Relaxed structures from a DFT study of an adlayer of atomic I on Al/Ni-terminated NiAl(110)

They can include metastable forms and reference structures, such as a clean host or a free molecule. Learned potentials proposed many of the starting structures, and made any amorphous part.

A slab (Al32I4Ni32), relaxed in rev-vdW-DF2 with the first 32 atoms held:
68
Lattice="9.9787 0 0 -3.3262 9.408 0 0 0 22.5" pbc="T T F"
Ni 0 0 6
Al 2.495 0 6
Ni 4.989 0 6
Al 7.484 0 6
Al -0.832 2.352 6
Ni 1.663 2.352 6
Al 4.158 2.352 6
Ni 6.652 2.352 6
Ni -1.663 4.704 6
Al 0.832 4.704 6
Ni 3.326 4.704 6
Al 5.821 4.704 6
Al -2.495 7.056 6
Ni 0 7.056 6
Al 2.495 7.056 6
Ni 4.989 7.056 6
Al 0.832 1.176 8.037
Ni 3.326 1.176 8.037
Al 5.821 1.176 8.037
Ni 8.316 1.176 8.037
Ni 0 3.528 8.037
Al 2.495 3.528 8.037
Ni 4.989 3.528 8.037
Al 7.484 3.528 8.037
Al -0.832 5.88 8.037
Ni 1.663 5.88 8.037
Al 4.158 5.88 8.037
Ni 6.653 5.88 8.037
Ni -1.663 8.232 8.037
Al 0.832 8.232 8.037
Ni 3.326 8.232 8.037
Al 5.821 8.232 8.037
Al 2.494 0.002 10.044
Al 0.833 4.704 10.044
Al 5.821 4.703 10.044
Al 4.16 9.405 10.044
Ni 0 0 10.076
Ni 4.99 -0.001 10.064
Al 4.16 2.35 10.055
Ni 6.652 2.349 10.067
Ni 1.662 2.353 10.074
Al 9.145 2.353 10.056
Ni -1.662 4.704 10.068
Ni 3.327 4.703 10.07
Al -2.491 7.054 10.056
Ni 0.001 7.058 10.066
Al 2.494 7.057 10.055
Ni 4.992 7.055 10.073
Ni 3.332 1.159 12.025
Ni 8.296 1.174 12.024
Ni -0.004 3.546 12.023
Ni 5.006 3.528 12.023
Ni 1.648 5.88 12.024
Ni 6.658 5.862 12.023
Ni -1.642 8.233 12.024
Ni 3.321 8.248 12.025
Al 0.777 1.216 12.077
Al 5.776 1.206 12.084
Al 2.549 3.49 12.074
Al 7.528 3.495 12.085
Al -0.874 5.912 12.085
Al 4.105 5.917 12.073
Al 0.877 8.201 12.085
Al 5.877 8.192 12.077
I 2.289 0.144 14.284
I 1.021 4.569 14.283
I 5.637 4.835 14.283
I 4.363 9.265 14.284

A slab (Al32I5Ni32), relaxed in rev-vdW-DF2 with the first 32 atoms held:
69
Lattice="9.9787 0 0 -3.3262 9.408 0 0 0 22.5" pbc="T T F"
Ni 0 0 6
Al 2.495 0 6
Ni 4.989 0 6
Al 7.484 0 6
Al -0.832 2.352 6
Ni 1.663 2.352 6
Al 4.158 2.352 6
Ni 6.652 2.352 6
Ni -1.663 4.704 6
Al 0.832 4.704 6
Ni 3.326 4.704 6
Al 5.821 4.704 6
Al -2.495 7.056 6
Ni 0 7.056 6
Al 2.495 7.056 6
Ni 4.989 7.056 6
Al 0.832 1.176 8.037
Ni 3.326 1.176 8.037
Al 5.821 1.176 8.037
Ni 8.316 1.176 8.037
Ni 0 3.528 8.037
Al 2.495 3.528 8.037
Ni 4.989 3.528 8.037
Al 7.484 3.528 8.037
Al -0.832 5.88 8.037
Ni 1.663 5.88 8.037
Al 4.158 5.88 8.037
Ni 6.653 5.88 8.037
Ni -1.663 8.232 8.037
Al 0.832 8.232 8.037
Ni 3.326 8.232 8.037
Al 5.821 8.232 8.037
Al 7.456 0.01 10.042
Al 4.147 2.377 10.045
Al 9.137 2.359 10.002
Al 0.813 4.727 10.042
Al 7.457 7.058 10.045
Al 2.495 0 10.051
Ni 4.981 0.035 10.102
Ni 9.969 0.005 10.067
Ni 1.656 2.36 10.067
Ni 6.645 2.365 10.082
Ni 3.308 4.721 10.069
Al 5.8 4.719 10.072
Ni 8.301 4.706 10.082
Ni -0.036 7.053 10.102
Al 2.465 7.077 10.061
Ni 4.967 7.068 10.07
Ni 8.31 1.232 11.942
Ni -0.055 3.515 11.942
Ni 3.326 1.192 12
Ni 4.967 3.534 12.047
Ni 1.659 5.896 12.023
Ni 6.639 5.899 12.047
Ni -1.678 8.227 12.001
Ni 3.31 8.23 12.023
Al 0.879 1.143 12.056
Al 5.836 1.191 12.135
Al 2.416 3.586 12.051
Al 7.407 3.583 12.117
Al -0.841 5.86 12.135
Al 4.138 5.894 12.091
Al 0.788 8.263 12.125
Al 5.74 8.287 12.051
I -0.597 2.186 14.212
I 3.697 2.649 14.272
I 7.049 7.39 14.272
I 0.741 5.931 14.483
I 2.971 9.085 14.483

A slab (Al32I5Ni32), relaxed in rev-vdW-DF2 with the first 32 atoms held:
69
Lattice="9.9787 0 0 -3.3262 9.408 0 0 0 22.5" pbc="T T F"
Ni 0 0 6
Al 2.495 0 6
Ni 4.989 0 6
Al 7.484 0 6
Al -0.832 2.352 6
Ni 1.663 2.352 6
Al 4.158 2.352 6
Ni 6.652 2.352 6
Ni -1.663 4.704 6
Al 0.832 4.704 6
Ni 3.326 4.704 6
Al 5.821 4.704 6
Al -2.495 7.056 6
Ni 0 7.056 6
Al 2.495 7.056 6
Ni 4.989 7.056 6
Al 0.832 1.176 8.037
Ni 3.326 1.176 8.037
Al 5.821 1.176 8.037
Ni 8.316 1.176 8.037
Ni 0 3.528 8.037
Al 2.495 3.528 8.037
Ni 4.989 3.528 8.037
Al 7.484 3.528 8.037
Al -0.832 5.88 8.037
Ni 1.663 5.88 8.037
Al 4.158 5.88 8.037
Ni 6.653 5.88 8.037
Ni -1.663 8.232 8.037
Al 0.832 8.232 8.037
Ni 3.326 8.232 8.037
Al 5.821 8.232 8.037
Al -0.823 2.33 10.044
Al 4.179 2.343 10.037
Al 0.845 4.69 10.014
Al 7.485 7.049 10.035
Al 2.501 7.06 10.048
Ni 1.671 2.338 10.094
Ni 6.661 2.343 10.067
Ni -1.645 4.702 10.053
Ni 3.331 4.696 10.068
Al 5.832 4.706 10.054
Ni 0.016 7.049 10.092
Ni 4.99 7.061 10.064
Ni -3.31 9.403 10.098
Al -0.824 9.399 10.065
Ni 1.662 9.4 10.104
Al 4.166 9.404 10.062
Ni 3.333 1.176 12.018
Ni 8.323 1.212 12.038
Ni -0.026 3.525 11.961
Ni 4.996 3.552 12.016
Al -0.81 5.853 12.045
Ni 1.672 5.857 11.966
Ni 6.644 5.894 12.033
Ni -1.657 8.207 12.006
Ni 3.337 8.189 12.033
Al 5.888 1.15 12.076
Al 2.517 3.511 12.051
Al 7.474 3.542 12.073
Al 4.195 5.865 12.092
Al 5.789 8.25 12.079
Al 0.873 1.138 12.164
Al 0.812 8.241 12.158
I 1.015 4.426 14.234
I 4.413 2.227 14.251
I -2.219 6.851 14.275
I 9.165 0.912 14.498
I 2.479 8.014 14.489

A slab (Al32I5Ni32), relaxed in rev-vdW-DF2 with the first 32 atoms held:
69
Lattice="9.9787 0 0 -3.3262 9.408 0 0 0 22.5" pbc="T T F"
Ni 0 0 6
Al 2.495 0 6
Ni 4.989 0 6
Al 7.484 0 6
Al -0.832 2.352 6
Ni 1.663 2.352 6
Al 4.158 2.352 6
Ni 6.652 2.352 6
Ni -1.663 4.704 6
Al 0.832 4.704 6
Ni 3.326 4.704 6
Al 5.821 4.704 6
Al -2.495 7.056 6
Ni 0 7.056 6
Al 2.495 7.056 6
Ni 4.989 7.056 6
Al 0.832 1.176 8.037
Ni 3.326 1.176 8.037
Al 5.821 1.176 8.037
Ni 8.316 1.176 8.037
Ni 0 3.528 8.037
Al 2.495 3.528 8.037
Ni 4.989 3.528 8.037
Al 7.484 3.528 8.037
Al -0.832 5.88 8.037
Ni 1.663 5.88 8.037
Al 4.158 5.88 8.037
Ni 6.653 5.88 8.037
Ni -1.663 8.232 8.037
Al 0.832 8.232 8.037
Ni 3.326 8.232 8.037
Al 5.821 8.232 8.037
Al 2.472 0.029 10.046
Al 7.449 0.025 10.043
Al 0.816 4.715 10.025
Al 5.787 4.715 10.046
Al 7.456 7.076 10.015
Ni 4.97 0.04 10.079
Ni 9.954 0.014 10.094
Ni 1.616 2.351 10.092
Al 4.119 2.38 10.067
Ni 6.608 2.357 10.079
Al 9.11 2.361 10.062
Ni 3.311 4.749 10.092
Ni 8.291 4.724 10.055
Ni -0.027 7.072 10.055
Al 2.474 7.088 10.062
Ni 4.968 7.074 10.094
Ni 3.271 1.166 12.043
Ni 8.273 1.183 12.035
Al 2.492 3.53 12.043
Ni -0.033 3.551 11.995
Ni 4.98 3.584 12.043
Al -0.871 5.908 12.032
Ni 1.631 5.903 11.995
Ni 6.648 5.875 11.96
Ni -1.66 8.238 11.96
Ni 3.306 8.27 12.035
Al 5.709 1.255 12.112
Al 7.469 3.533 12.071
Al 0.822 8.244 12.071
Al 5.783 8.259 12.063
Al 0.749 1.22 12.175
Al 4.088 5.943 12.175
I 0.552 4.901 14.249
I 7.234 7.232 14.212
I 7.109 0.265 14.302
I 2.352 1.238 14.501
I 4.606 4.426 14.501

A slab (Al32I5Ni32), relaxed in rev-vdW-DF2 with the first 32 atoms held:
69
Lattice="9.9787 0 0 -3.3262 9.408 0 0 0 22.5" pbc="T T F"
Ni 0 0 6
Al 2.495 0 6
Ni 4.989 0 6
Al 7.484 0 6
Al -0.832 2.352 6
Ni 1.663 2.352 6
Al 4.158 2.352 6
Ni 6.652 2.352 6
Ni -1.663 4.704 6
Al 0.832 4.704 6
Ni 3.326 4.704 6
Al 5.821 4.704 6
Al -2.495 7.056 6
Ni 0 7.056 6
Al 2.495 7.056 6
Ni 4.989 7.056 6
Al 0.832 1.176 8.037
Ni 3.326 1.176 8.037
Al 5.821 1.176 8.037
Ni 8.316 1.176 8.037
Ni 0 3.528 8.037
Al 2.495 3.528 8.037
Ni 4.989 3.528 8.037
Al 7.484 3.528 8.037
Al -0.832 5.88 8.037
Ni 1.663 5.88 8.037
Al 4.158 5.88 8.037
Ni 6.653 5.88 8.037
Ni -1.663 8.232 8.037
Al 0.832 8.232 8.037
Ni 3.326 8.232 8.037
Al 5.821 8.232 8.037
Al 4.141 2.363 10.025
Al 9.112 2.365 10.046
Al 0.803 4.724 10.015
Al 2.472 7.084 10.046
Al 7.449 7.082 10.043
Al 2.456 0.009 10.062
Al 7.444 0.028 10.067
Ni 9.933 0.007 10.079
Ni 1.638 2.372 10.055
Ni 6.636 2.398 10.091
Ni 3.299 4.72 10.055
Al 5.8 4.736 10.061
Ni 8.294 4.724 10.094
Ni -0.024 7.071 10.094
Ni 4.97 7.097 10.08
Ni 1.614 9.407 10.091
Ni 3.292 1.199 11.996
Al 5.818 1.178 12.042
Ni 8.305 1.232 12.042
Ni -0.005 3.523 11.959
Al 2.454 3.556 12.031
Ni 4.956 3.552 11.995
Ni 1.666 5.886 11.96
Ni 6.63 5.916 12.035
Ni -1.707 8.238 12.035
Ni 3.27 8.222 12.042
Al 0.815 1.181 12.072
Al -0.869 5.907 12.062
Al 4.147 5.893 12.072
Al 5.708 8.312 12.112
Al 7.414 3.591 12.175
Al 0.748 8.277 12.176
I 3.879 2.55 14.249
I 0.58 4.878 14.211
I 7.107 7.319 14.303
I 7.929 2.071 14.498
I 2.357 8.285 14.5

A slab (Al32I6Ni32), relaxed in rev-vdW-DF2 with the first 32 atoms held:
70
Lattice="9.9787 0 0 -3.3262 9.408 0 0 0 22.5" pbc="T T F"
Ni 0 0 6
Al 2.495 0 6
Ni 4.989 0 6
Al 7.484 0 6
Al -0.832 2.352 6
Ni 1.663 2.352 6
Al 4.158 2.352 6
Ni 6.652 2.352 6
Ni -1.663 4.704 6
Al 0.832 4.704 6
Ni 3.326 4.704 6
Al 5.821 4.704 6
Al -2.495 7.056 6
Ni 0 7.056 6
Al 2.495 7.056 6
Ni 4.989 7.056 6
Al 0.832 1.176 8.037
Ni 3.326 1.176 8.037
Al 5.821 1.176 8.037
Ni 8.316 1.176 8.037
Ni 0 3.528 8.037
Al 2.495 3.528 8.037
Ni 4.989 3.528 8.037
Al 7.484 3.528 8.037
Al -0.832 5.88 8.037
Ni 1.663 5.88 8.037
Al 4.158 5.88 8.037
Ni 6.653 5.88 8.037
Ni -1.663 8.232 8.037
Al 0.832 8.232 8.037
Ni 3.326 8.232 8.037
Al 5.821 8.232 8.037
Al -0.787 2.342 10.042
Al 5.854 4.678 10.047
Al -2.455 7.028 10.015
Al 2.519 7.017 10.042
Al -0.796 9.386 10.047
Al 4.179 9.393 9.99
Ni 1.693 2.32 10.106
Al 4.183 2.334 10.051
Ni 6.696 2.349 10.076
Ni -1.625 4.694 10.111
Al 0.878 4.671 10.07
Ni 3.367 4.687 10.106
Ni 0.022 7.023 10.111
Ni 5.019 7.034 10.077
Ni -3.296 9.387 10.077
Ni 1.681 9.368 10.076
Ni 8.317 1.148 11.919
Ni 3.353 8.24 11.919
Ni 3.353 1.148 12.011
Al 5.823 1.174 12.036
Ni 0.021 3.487 12.037
Ni 5.025 3.512 12.011
Ni 1.709 5.874 12.037
Ni 6.672 5.885 11.965
Ni -1.661 8.212 11.965
Al 5.864 8.202 12.044
Al 0.873 1.131 12.134
Al 2.548 3.49 12.125
Al 7.544 3.494 12.136
Al -0.727 5.806 12.128
Al 4.214 5.856 12.134
Al 0.883 8.187 12.136
I -2.183 6.836 14.228
I 4.45 9.201 14.183
I 3.813 0.22 14.455
I 0.472 2.601 14.472
I 6.053 3.388 14.455
I 2.695 5.744 14.472

A slab (Al32I6Ni32), relaxed in rev-vdW-DF2 with the first 32 atoms held:
70
Lattice="9.9787 0 0 -3.3262 9.408 0 0 0 22.5" pbc="T T F"
Ni 0 0 6
Al 2.495 0 6
Ni 4.989 0 6
Al 7.484 0 6
Al -0.832 2.352 6
Ni 1.663 2.352 6
Al 4.158 2.352 6
Ni 6.652 2.352 6
Ni -1.663 4.704 6
Al 0.832 4.704 6
Ni 3.326 4.704 6
Al 5.821 4.704 6
Al -2.495 7.056 6
Ni 0 7.056 6
Al 2.495 7.056 6
Ni 4.989 7.056 6
Al 0.832 1.176 8.037
Ni 3.326 1.176 8.037
Al 5.821 1.176 8.037
Ni 8.316 1.176 8.037
Ni 0 3.528 8.037
Al 2.495 3.528 8.037
Ni 4.989 3.528 8.037
Al 7.484 3.528 8.037
Al -0.832 5.88 8.037
Ni 1.663 5.88 8.037
Al 4.158 5.88 8.037
Ni 6.653 5.88 8.037
Ni -1.663 8.232 8.037
Al 0.832 8.232 8.037
Ni 3.326 8.232 8.037
Al 5.821 8.232 8.037
Al 2.459 0.027 10.01
Al 7.45 0.029 10.004
Al 2.476 7.068 10.028
Al 7.466 7.067 10.026
Ni 4.957 0.022 10.085
Ni 9.953 0.027 10.08
Ni 1.625 2.374 10.117
Al 4.109 2.382 10.052
Ni 6.608 2.37 10.108
Al 9.102 2.386 10.051
Al 0.793 4.727 10.067
Ni 3.279 4.708 10.111
Al 5.781 4.725 10.061
Ni 8.271 4.71 10.104
Ni -0.01 7.096 10.079
Ni 4.973 7.093 10.073
Ni -1.656 8.238 11.941
Ni 3.328 8.262 11.93
Ni 3.268 1.144 11.972
Ni 8.269 1.153 11.961
Ni -0.044 3.545 12.033
Ni 4.942 3.546 12.027
Ni 1.681 5.918 12.006
Ni 6.662 5.915 11.99
Al 0.721 1.236 12.095
Al 5.709 1.235 12.088
Al -0.844 5.907 12.089
Al 4.152 5.918 12.088
Al 0.829 8.243 12.108
Al 5.822 8.247 12.084
Al 2.415 3.572 12.172
Al 7.407 3.567 12.154
I 2.015 0.19 14.229
I 7.088 0.337 14.223
I 6.059 6.674 14.425
I 3.969 3.495 14.475
I -1.023 3.718 14.469
I 1.33 6.744 14.456

A slab (Al32I6Ni32), relaxed in rev-vdW-DF2 with the first 32 atoms held:
70
Lattice="9.9787 0 0 -3.3262 9.408 0 0 0 22.5" pbc="T T F"
Ni 0 0 6
Al 2.495 0 6
Ni 4.989 0 6
Al 7.484 0 6
Al -0.832 2.352 6
Ni 1.663 2.352 6
Al 4.158 2.352 6
Ni 6.652 2.352 6
Ni -1.663 4.704 6
Al 0.832 4.704 6
Ni 3.326 4.704 6
Al 5.821 4.704 6
Al -2.495 7.056 6
Ni 0 7.056 6
Al 2.495 7.056 6
Ni 4.989 7.056 6
Al 0.832 1.176 8.037
Ni 3.326 1.176 8.037
Al 5.821 1.176 8.037
Ni 8.316 1.176 8.037
Ni 0 3.528 8.037
Al 2.495 3.528 8.037
Ni 4.989 3.528 8.037
Al 7.484 3.528 8.037
Al -0.832 5.88 8.037
Ni 1.663 5.88 8.037
Al 4.158 5.88 8.037
Ni 6.653 5.88 8.037
Ni -1.663 8.232 8.037
Al 0.832 8.232 8.037
Ni 3.326 8.232 8.037
Al 5.821 8.232 8.037
Al 2.456 0.028 10.015
Al 7.461 0.038 10.042
Al 4.125 2.378 10.048
Al 0.787 4.713 10.042
Al 2.474 7.07 9.991
Al 7.449 7.078 10.048
Ni 4.96 0.021 10.078
Ni 9.957 0.033 10.111
Ni 1.625 2.361 10.111
Ni 6.612 2.369 10.106
Al 9.101 2.384 10.07
Ni 3.283 4.707 10.076
Al 5.797 4.721 10.05
Ni 8.286 4.737 10.105
Ni -0.03 7.077 10.078
Ni 4.973 7.097 10.076
Ni 1.663 5.907 11.92
Ni 3.3 8.224 11.92
Ni 3.307 1.17 11.966
Ni 8.271 1.18 12.038
Ni 4.955 3.543 12.011
Ni -0.019 3.568 12.037
Al 4.157 5.881 12.036
Ni 6.627 5.907 12.011
Ni -1.663 8.252 11.966
Al 0.791 8.261 12.045
Al 0.728 1.249 12.128
Al 5.766 1.199 12.134
Al 2.437 3.56 12.135
Al 7.433 3.564 12.125
Al -0.871 5.923 12.134
Al 5.772 8.275 12.136
I 2.187 0.218 14.229
I 2.207 7.26 14.184
I 7.29 1.308 14.472
I 3.93 3.666 14.454
I -0.468 4.452 14.472
I 6.171 6.835 14.454

A slab (Al32I6Ni32), relaxed in rev-vdW-DF2 with the first 32 atoms held:
70
Lattice="9.9787 0 0 -3.3262 9.408 0 0 0 22.5" pbc="T T F"
Ni 0 0 6
Al 2.495 0 6
Ni 4.989 0 6
Al 7.484 0 6
Al -0.832 2.352 6
Ni 1.663 2.352 6
Al 4.158 2.352 6
Ni 6.652 2.352 6
Ni -1.663 4.704 6
Al 0.832 4.704 6
Ni 3.326 4.704 6
Al 5.821 4.704 6
Al -2.495 7.056 6
Ni 0 7.056 6
Al 2.495 7.056 6
Ni 4.989 7.056 6
Al 0.832 1.176 8.037
Ni 3.326 1.176 8.037
Al 5.821 1.176 8.037
Ni 8.316 1.176 8.037
Ni 0 3.528 8.037
Al 2.495 3.528 8.037
Ni 4.989 3.528 8.037
Al 7.484 3.528 8.037
Al -0.832 5.88 8.037
Ni 1.663 5.88 8.037
Al 4.158 5.88 8.037
Ni 6.653 5.88 8.037
Ni -1.663 8.232 8.037
Al 0.832 8.232 8.037
Ni 3.326 8.232 8.037
Al 5.821 8.232 8.037
Al -0.813 2.339 9.991
Al 4.191 2.331 10.048
Al 0.874 4.696 10.042
Al -2.464 7.032 10.048
Al -0.795 9.382 10.015
Al 4.179 9.371 10.042
Ni 1.69 2.333 10.078
Ni 6.667 2.314 10.076
Ni -1.621 4.703 10.076
Ni 3.353 4.673 10.105
Al 5.843 4.688 10.051
Ni 0.036 7.048 10.112
Al 2.539 7.025 10.07
Ni 5.028 7.041 10.106
Ni -3.299 9.389 10.078
Ni 1.682 9.376 10.111
Ni 8.338 1.187 11.92
Ni -0.003 3.503 11.92
Al 0.87 1.149 12.045
Ni 3.324 1.159 11.966
Ni 5.011 3.503 12.011
Al 7.482 3.53 12.036
Ni 1.68 5.843 12.037
Ni 6.683 5.868 12.012
Ni -1.648 8.24 11.966
Ni 3.367 8.23 12.038
Al 5.867 1.135 12.136
Al 2.531 3.487 12.134
Al -0.777 5.85 12.136
Al 4.205 5.846 12.124
Al 0.931 8.162 12.128
Al 5.872 8.212 12.134
I -0.546 2.151 14.184
I -0.527 9.194 14.229
I 5.468 2.577 14.454
I 2.128 4.961 14.473
I 7.71 5.748 14.455
I 4.348 8.104 14.472

A slab (Al32I7Ni32), relaxed in rev-vdW-DF2 with the first 32 atoms held:
71
Lattice="9.9787 0 0 -3.3262 9.408 0 0 0 22.5" pbc="T T F"
Ni 0 0 6
Al 2.495 0 6
Ni 4.989 0 6
Al 7.484 0 6
Al -0.832 2.352 6
Ni 1.663 2.352 6
Al 4.158 2.352 6
Ni 6.652 2.352 6
Ni -1.663 4.704 6
Al 0.832 4.704 6
Ni 3.326 4.704 6
Al 5.821 4.704 6
Al -2.495 7.056 6
Ni 0 7.056 6
Al 2.495 7.056 6
Ni 4.989 7.056 6
Al 0.832 1.176 8.037
Ni 3.326 1.176 8.037
Al 5.821 1.176 8.037
Ni 8.316 1.176 8.037
Ni 0 3.528 8.037
Al 2.495 3.528 8.037
Ni 4.989 3.528 8.037
Al 7.484 3.528 8.037
Al -0.832 5.88 8.037
Ni 1.663 5.88 8.037
Al 4.158 5.88 8.037
Ni 6.653 5.88 8.037
Ni -1.663 8.232 8.037
Al 0.832 8.232 8.037
Ni 3.326 8.232 8.037
Al 5.821 8.232 8.037
Al 2.519 0.005 9.998
Al 9.123 2.346 9.997
Al 4.148 2.357 10.043
Al 0.82 4.725 10.025
Al 5.809 4.685 10.047
Al -2.482 7.034 10.025
Al 2.508 7.074 10.047
Al 4.168 9.403 10.043
Ni 0.014 0.004 10.069
Ni 1.65 2.347 10.069
Ni 3.315 4.719 10.093
Ni 8.307 4.667 10.098
Ni 5.002 7.04 10.094
Ni 0.01 7.092 10.099
Ni 5.024 0.038 10.155
Ni 6.618 2.313 10.156
Ni -0.024 3.522 11.925
Ni -1.641 8.238 11.927
Ni 3.332 1.15 11.955
Al 0.832 1.176 12.041
Ni 8.31 1.203 11.956
Ni 4.968 3.467 11.995
Ni 1.639 5.889 11.962
Ni 6.676 5.872 11.963
Ni 3.348 8.291 11.994
Al 2.433 3.544 12.066
Al 7.427 3.538 12.144
Al -0.832 5.88 12.147
Al 4.158 5.879 12.129
Al 0.889 8.223 12.143
Al 5.88 8.218 12.067
Al 5.823 1.175 12.531
I 2.311 0.049 14.173
I -0.639 2.303 14.173
I 3.817 3.923 14.337
I 4.492 7.828 14.338
I 7.281 5.367 14.455
I 1.028 6.385 14.453
I 5.826 1.177 15.271

A slab (Al32I7Ni32), relaxed in rev-vdW-DF2 with the first 32 atoms held:
71
Lattice="9.9787 0 0 -3.3262 9.408 0 0 0 22.5" pbc="T T F"
Ni 0 0 6
Al 2.495 0 6
Ni 4.989 0 6
Al 7.484 0 6
Al -0.832 2.352 6
Ni 1.663 2.352 6
Al 4.158 2.352 6
Ni 6.652 2.352 6
Ni -1.663 4.704 6
Al 0.832 4.704 6
Ni 3.326 4.704 6
Al 5.821 4.704 6
Al -2.495 7.056 6
Ni 0 7.056 6
Al 2.495 7.056 6
Ni 4.989 7.056 6
Al 0.832 1.176 8.037
Ni 3.326 1.176 8.037
Al 5.821 1.176 8.037
Ni 8.316 1.176 8.037
Ni 0 3.528 8.037
Al 2.495 3.528 8.037
Ni 4.989 3.528 8.037
Al 7.484 3.528 8.037
Al -0.832 5.88 8.037
Ni 1.663 5.88 8.037
Al 4.158 5.88 8.037
Ni 6.653 5.88 8.037
Ni -1.663 8.232 8.037
Al 0.832 8.232 8.037
Ni 3.326 8.232 8.037
Al 5.821 8.232 8.037
Al 7.485 0.001 10.042
Al -0.81 2.344 10.031
Al 4.177 2.349 10.028
Al 0.835 4.702 10.003
Al 5.823 4.703 10.033
Al 2.476 7.064 10.027
Al 7.467 7.056 10.027
Al -0.831 9.407 10.043
Ni 4.971 0.009 10.102
Ni 1.681 2.367 10.118
Ni 6.684 2.355 10.101
Ni -1.646 4.712 10.085
Ni 3.314 4.693 10.084
Ni -0.015 7.037 10.114
Ni 4.961 7.054 10.097
Ni -3.308 9.4 10.101
Ni 0.031 3.543 11.946
Ni 1.636 5.87 11.937
Ni 3.345 1.181 11.978
Ni 8.359 1.179 11.957
Ni 5.003 3.519 11.953
Ni 6.639 5.886 11.951
Ni -1.685 8.224 11.97
Ni 3.284 8.227 11.956
Al 5.855 1.172 12.138
Al 7.54 3.543 12.112
Al 4.107 5.865 12.104
Al 5.787 8.234 12.136
Al 0.868 1.157 12.164
Al 2.561 3.506 12.152
Al -0.887 5.894 12.152
Al 0.797 8.246 12.159
I 0.887 4.686 14.18
I 9.203 0.903 14.42
I 6.2 2.998 14.383
I 5.424 6.394 14.387
I 2.441 8.49 14.417
I 2.936 1.699 14.476
I -1.265 7.606 14.451

A slab (Al32I7Ni32), relaxed in rev-vdW-DF2 with the first 32 atoms held:
71
Lattice="9.9787 0 0 -3.3262 9.408 0 0 0 22.5" pbc="T T F"
Ni 0 0 6
Al 2.495 0 6
Ni 4.989 0 6
Al 7.484 0 6
Al -0.832 2.352 6
Ni 1.663 2.352 6
Al 4.158 2.352 6
Ni 6.652 2.352 6
Ni -1.663 4.704 6
Al 0.832 4.704 6
Ni 3.326 4.704 6
Al 5.821 4.704 6
Al -2.495 7.056 6
Ni 0 7.056 6
Al 2.495 7.056 6
Ni 4.989 7.056 6
Al 0.832 1.176 8.037
Ni 3.326 1.176 8.037
Al 5.821 1.176 8.037
Ni 8.316 1.176 8.037
Ni 0 3.528 8.037
Al 2.495 3.528 8.037
Ni 4.989 3.528 8.037
Al 7.484 3.528 8.037
Al -0.832 5.88 8.037
Ni 1.663 5.88 8.037
Al 4.158 5.88 8.037
Ni 6.653 5.88 8.037
Ni -1.663 8.232 8.037
Al 0.832 8.232 8.037
Ni 3.326 8.232 8.037
Al 5.821 8.232 8.037
Al 2.486 0.006 10.01
Al 7.493 0.052 10.021
Al 0.785 4.678 10.021
Al 5.795 4.723 10.04
Al 2.514 7.042 9.984
Ni 4.992 0.005 10.063
Al 4.104 2.352 10.053
Ni 6.598 2.374 10.092
Al 9.104 2.382 10.084
Ni 3.274 4.669 10.088
Ni 8.276 4.749 10.093
Al -2.513 7.107 10.053
Ni -0.004 7.052 10.063
Ni 5.004 7.116 10.088
Ni 0.02 0.08 10.172
Ni 1.595 2.307 10.172
Ni 1.637 5.853 11.884
Ni 3.342 8.265 11.884
Ni 3.212 1.153 11.985
Ni 8.266 1.195 12.028
Ni 4.944 3.539 11.993
Ni -0.034 3.568 12.029
Al 4.181 5.863 12.019
Ni 6.626 5.919 11.993
Al 0.903 8.181 11.979
Ni -1.681 8.348 11.985
Al 5.729 1.198 12.086
Al 7.428 3.568 12.107
Al -0.884 5.959 12.086
Al 2.423 3.517 12.165
Al 5.806 8.303 12.164
Al 0.686 1.279 12.606
I 2.714 6.899 14.081
I -0.266 9.008 14.161
I 7.096 1.26 14.387
I 3.956 3.437 14.432
I -0.492 4.648 14.387
I 6.392 6.887 14.431
I 0.519 1.398 15.415

A slab (Al32I8Ni32), relaxed in rev-vdW-DF2 with the first 32 atoms held:
72
Lattice="9.9787 0 0 -3.3262 9.408 0 0 0 22.5" pbc="T T F"
Ni 0 0 6
Al 2.495 0 6
Ni 4.989 0 6
Al 7.484 0 6
Al -0.832 2.352 6
Ni 1.663 2.352 6
Al 4.158 2.352 6
Ni 6.652 2.352 6
Ni -1.663 4.704 6
Al 0.832 4.704 6
Ni 3.326 4.704 6
Al 5.821 4.704 6
Al -2.495 7.056 6
Ni 0 7.056 6
Al 2.495 7.056 6
Ni 4.989 7.056 6
Al 0.832 1.176 8.037
Ni 3.326 1.176 8.037
Al 5.821 1.176 8.037
Ni 8.316 1.176 8.037
Ni 0 3.528 8.037
Al 2.495 3.528 8.037
Ni 4.989 3.528 8.037
Al 7.484 3.528 8.037
Al -0.832 5.88 8.037
Ni 1.663 5.88 8.037
Al 4.158 5.88 8.037
Ni 6.653 5.88 8.037
Ni -1.663 8.232 8.037
Al 0.832 8.232 8.037
Ni 3.326 8.232 8.037
Al 5.821 8.232 8.037
Al 2.495 0 10.029
Al 7.482 0.001 10.003
Al -0.831 2.352 10.029
Al 4.156 2.353 10.004
Al 0.83 4.705 10.004
Al 5.822 4.704 10.029
Al 2.495 7.056 10.028
Al 7.482 7.057 10.003
Ni 0.011 0.015 10.102
Ni 1.652 2.336 10.103
Ni 6.664 2.368 10.103
Ni 3.338 4.72 10.103
Ni 8.305 4.688 10.103
Ni 4.979 7.04 10.102
Ni 0.011 7.071 10.103
Ni 1.652 9.392 10.103
Ni 3.311 1.137 11.931
Ni 8.347 1.203 11.931
Ni -0.014 3.489 11.931
Ni 5.021 3.555 11.931
Ni 6.638 5.841 11.931
Ni 1.696 5.907 11.931
Ni 3.311 8.193 11.931
Ni -1.632 8.258 11.931
Al 5.816 1.179 12.04
Al 2.49 3.531 12.04
Al -0.836 5.883 12.04
Al 5.816 8.235 12.04
Al 0.834 1.173 12.44
Al 7.487 3.526 12.44
Al 4.161 5.879 12.439
Al 0.834 8.23 12.441
I 7.418 0.047 14.066
I 4.091 2.4 14.066
I 0.764 4.753 14.066
I 7.417 7.103 14.066
I 0.796 1.202 15.142
I 7.449 3.553 15.143
I 4.122 5.905 15.142
I 0.795 8.259 15.143
